Relaxed surfaces of Zr2MoPd (Fm-3m)

Miller indices refer to the conventional cell with roughly a = 6.6 Å. A slab's termination, or an adsorbate's site, needn't be the most stable one. Unless it was free, the lattice is the bulk crystal's, which may come from another functional.

A (110) slab with Pd4Zr4 beyond the crystal's formula (Mo4Pd8Zr12), relaxed in r2SCAN+rVV10:
24
Lattice="4.6828 0 0 0 6.6225 0 0 0 26.707" pbc="T T F"
Zr 2.341 1.717 7.474
Zr 2.341 4.905 7.474
Pd 0 3.311 7.606
Pd 0 0 7.687
Mo 2.341 3.311 9.724
Pd 2.341 0 9.794
Zr 0 1.662 9.854
Zr 0 4.961 9.854
Mo 0 0 12.178
Zr 2.341 1.642 12.191
Pd 0 3.311 12.162
Zr 2.341 4.98 12.191
Pd 2.341 0 14.545
Zr 0 1.669 14.516
Mo 2.341 3.311 14.529
Zr 0 4.954 14.516
Zr 2.341 1.649 16.853
Pd 0 3.311 16.913
Zr 2.341 4.973 16.853
Mo 0 0 16.983
Pd 2.341 3.311 19.02
Pd 2.341 0 19.101
Zr 0 1.594 19.233
Zr 0 5.029 19.233

A (110) slab with Pd4Zr4 beyond the crystal's formula (Mo8Pd12Zr20), relaxed in r2SCAN+rVV10:
40
Lattice="6.6225 0 0 0 9.3656 0 0 0 24.3656" pbc="T T F"
Zr 1.668 2.432 7.492
Zr 4.955 2.432 7.492
Zr 1.668 6.934 7.492
Zr 4.955 6.934 7.492
Pd 3.311 0 7.615
Mo 0 4.683 7.639
Pd 3.311 4.683 7.615
Pd 0 0 7.683
Zr 1.668 0 9.827
Zr 4.954 0 9.827
Pd 0 2.325 9.823
Mo 3.311 2.337 9.779
Pd 0 7.041 9.823
Mo 3.311 7.028 9.779
Zr 1.638 4.683 9.856
Zr 4.985 4.683 9.856
Mo 0 0 12.183
Pd 3.311 0 12.183
Zr 1.65 2.333 12.183
Zr 4.973 2.333 12.183
Mo 0 4.683 12.183
Pd 3.311 4.683 12.183
Zr 1.65 7.033 12.183
Zr 4.973 7.033 12.183
Zr 1.668 0 14.539
Zr 4.954 0 14.539
Pd 0 2.325 14.543
Zr 1.638 4.683 14.51
Zr 4.985 4.683 14.51
Pd 0 7.041 14.543
Mo 3.311 2.337 14.587
Mo 3.311 7.028 14.587
Pd 0 0 16.682
Mo 0 4.683 16.727
Pd 3.311 0 16.75
Pd 3.311 4.683 16.751
Zr 1.668 2.432 16.873
Zr 4.955 2.432 16.873
Zr 1.668 6.934 16.873
Zr 4.955 6.934 16.873

A (110) slab with Pd2Zr4 beyond the crystal's formula (Mo8Pd10Zr20), relaxed in r2SCAN+rVV10:
38
Lattice="6.6225 0 0 0 9.3656 0 0 0 24.3656" pbc="T T F"
Zr 1.683 2.446 7.546
Zr 4.939 2.446 7.546
Zr 1.683 6.92 7.546
Zr 4.939 6.92 7.546
Pd 3.311 0 7.625
Pd 3.311 4.683 7.647
Mo 0 4.683 7.657
Zr 1.647 0 9.799
Zr 4.975 0 9.799
Pd 0 2.303 9.818
Mo 3.311 2.333 9.786
Mo 3.311 7.033 9.786
Pd 0 7.063 9.818
Zr 1.635 4.683 9.877
Zr 4.988 4.683 9.877
Mo 0 0 12.183
Pd 3.311 0 12.183
Zr 1.647 2.319 12.183
Zr 4.976 2.319 12.183
Mo 0 4.683 12.183
Pd 3.311 4.683 12.183
Zr 1.647 7.047 12.183
Zr 4.976 7.047 12.183
Pd 0 2.303 14.548
Zr 1.635 4.683 14.488
Zr 4.988 4.683 14.488
Pd 0 7.063 14.548
Zr 1.647 0 14.567
Zr 4.975 0 14.567
Mo 3.311 2.333 14.58
Mo 3.311 7.033 14.58
Pd 3.311 0 16.74
Mo 0 4.683 16.708
Pd 3.311 4.683 16.718
Zr 1.683 2.446 16.819
Zr 4.939 2.446 16.819
Zr 1.683 6.92 16.819
Zr 4.939 6.92 16.819
